Relaxed structures from a DFT study of the aqueous cleavage of the Si-O bond of Si(CH3)3-OSiH3 (a cluster model of a low-k organosilicate) by HF with HCl; 3 further explicit waters, its parts already together

They can include metastable forms and fragments. Learned potentials proposed many of the starting structures.

The reactants' complex (3 C, 1 Cl, 1 F, 20 H, 4 O and 2 Si atoms, singlet), relaxed in B3LYP-D4 in a continuum of water:
31
pbc="F F F"
C 0.384 -0.28 1.621
Si -1.12 0.47 0.83
C -2.601 0.423 1.957
C -0.78 2.186 0.197
O -1.477 -0.492 -0.53
Si -2.889 -1.083 -1.177
F 1.932 1.096 -2.421
Cl 4.438 -0.771 0.56
O 0.662 -1.072 -1.965
O 2.185 -2.511 -0.591
O 2.93 1.675 -0.357
H 0.651 0.282 2.532
H 0.205 -1.329 1.905
H 1.248 -0.249 0.94
H -3.502 0.825 1.465
H -2.817 -0.604 2.296
H -2.405 1.04 2.85
H -0.486 2.851 1.027
H 0.04 2.174 -0.538
H -1.672 2.615 -0.287
H -2.53 -1.757 -2.444
H -3.833 0.03 -1.438
H -3.512 -2.05 -0.243
H 1.145 -0.211 -2.172
H 3.432 0.873 -0.017
H 1.299 -1.671 -1.372
H -0.152 -0.843 -1.419
H 1.7 -2.876 0.167
H 2.914 -1.959 -0.193
H 2.231 1.848 0.297
H 2.382 1.37 -1.477

The products' complex (3 C, 1 Cl, 1 F, 20 H, 4 O and 2 Si atoms, singlet), relaxed in B3LYP-D4 in a continuum of water:
31
pbc="F F F"
C 1.623 0.564 -0.368
Si 1.628 -1.025 0.585
C 0.44 -1.034 2.009
C 3.33 -1.598 1.048
O -1.933 1.667 0.364
Si -1.433 2.389 1.771
F 1.045 -2.177 -0.482
Cl -1.244 3.009 -2.244
O -2.749 -0.825 -0.181
O -1.155 -1.648 -1.939
O -0.53 0.274 -3.451
H 0.604 0.837 -0.682
H 2.259 0.488 -1.266
H 2.014 1.38 0.262
H 0.724 -0.26 2.741
H -0.586 -0.822 1.667
H 0.441 -2.008 2.523
H 3.985 -1.655 0.164
H 3.3 -2.589 1.53
H 3.78 -0.886 1.761
H 0.046 2.462 1.847
H -1.954 1.549 2.872
H -1.985 3.764 1.877
H -1.824 -1.31 -1.2
H -1.706 2.11 -0.504
H -2.458 0.09 0.08
H -2.658 -1.365 0.62
H -0.909 -0.844 -2.561
H -0.331 -1.924 -1.473
H -0.768 1.162 -3.069
H -0.997 0.224 -4.3
